Relaxed crystal structures

DyMnOs (Imma), relaxed in r2SCAN:
{"group": "Imma", "cell": {"a": 5.256, "b": 5.281, "c": 7.736}, "sites": [["Dy", "4e", 0, 0.25, 0.623], ["Mn", "4a", 0, 0, 0], ["Os", "4c", 0.25, 0.25, 0.25]]}

DyMnOs (Cmcm), relaxed in r2SCAN:
{"group": "Cmcm", "cell": {"a": 5.253, "b": 9.309, "c": 8.753}, "sites": [["Dy", "8f", 0, 0.3327, 0.0652], ["Mn", "4a", 0, 0, 0], ["Mn", "4c", 0, 0.8344, 0.25], ["Os", "8g", 0.2583, 0.0826, 0.25]]}
